Relaxed structures from a DFT study of atomic Cl adsorbed on Si(100)-(2×1), with one Cl on each dimer atom

They can include metastable forms and reference structures, such as a clean host or a free molecule. Learned potentials proposed many of the starting structures, and made any amorphous part.

A slab (Cl9H16Si56, net moment 1 μB), relaxed in r2SCAN+rVV10 with the first 32 atoms held:
81
Lattice="10.8715 0 0 0 10.8715 0 0 0 28" pbc="T T F"
H 0.805 0.805 5.004
H 6.24 0.804 5
H 1.913 1.913 5.004
H 7.35 1.914 5
H 3.523 3.523 5.004
H 8.958 3.522 5
H 4.63 4.63 5.004
H 10.068 4.632 5
H 0.804 6.24 5
H 6.241 6.241 5.004
H 7.348 7.348 5.004
H 1.914 7.35 5
H 3.522 8.958 5
H 8.959 8.959 5.004
H 4.632 10.068 5
H 10.066 10.066 5.004
Si 0 0 5.927
Si 5.436 0 5.927
Si 2.718 2.718 5.927
Si 8.154 2.718 5.927
Si 0 5.436 5.927
Si 5.436 5.436 5.927
Si 2.718 8.154 5.927
Si 8.154 8.154 5.927
Si 4.077 1.359 7.286
Si 9.513 1.359 7.286
Si 1.359 4.077 7.286
Si 6.795 4.077 7.286
Si 4.077 6.795 7.286
Si 9.513 6.795 7.286
Si 1.359 9.513 7.286
Si 6.795 9.513 7.286
Si 8.134 0.02 8.646
Si 5.459 2.695 8.64
Si 10.86 2.74 8.639
Si 8.171 5.422 8.639
Si 2.692 5.462 8.647
Si 5.414 8.165 8.639
Si 2.732 10.854 8.639
Si 0.021 8.134 8.65
Si 1.363 1.365 9.935
Si 4.078 4.076 9.917
Si 6.789 6.79 9.935
Si 9.512 9.514 9.937
Si 6.794 1.36 10.075
Si 9.534 4.101 10.052
Si 1.357 6.798 10.092
Si 4.054 9.492 10.051
Si 0.005 0.004 11.26
Si 2.737 2.724 11.255
Si 5.428 5.417 11.256
Si 8.15 8.149 11.26
Si 8.186 2.743 11.425
Si 5.411 10.839 11.425
Si 10.866 5.448 11.495
Si 2.706 8.161 11.495
Si 9.574 1.332 12.703
Si 4.001 1.368 12.691
Si 1.425 3.99 12.726
Si 6.785 4.153 12.692
Si 4.162 6.73 12.728
Si 6.822 9.451 12.703
Si 9.448 6.889 12.774
Si 1.265 9.577 12.774
Si 5.206 2.947 13.876
Si 8.578 10.447 13.885
Si 2.207 0.504 13.958
Si 0.495 2.215 13.954
Si 7.65 5.948 13.958
Si 5.939 7.659 13.955
Si 10.264 8.761 13.976
Si 2.798 5.354 14.059
Cl 1.467 6.673 14.919
Cl 5.88 2.275 15.685
Cl 8.12 0.032 15.833
Cl 3.576 4.579 15.814
Cl 2.727 0.04 15.895
Cl 0.007 2.754 15.88
Cl 8.116 5.428 15.895
Cl 5.401 8.149 15.88
Cl 10.419 8.61 16.036
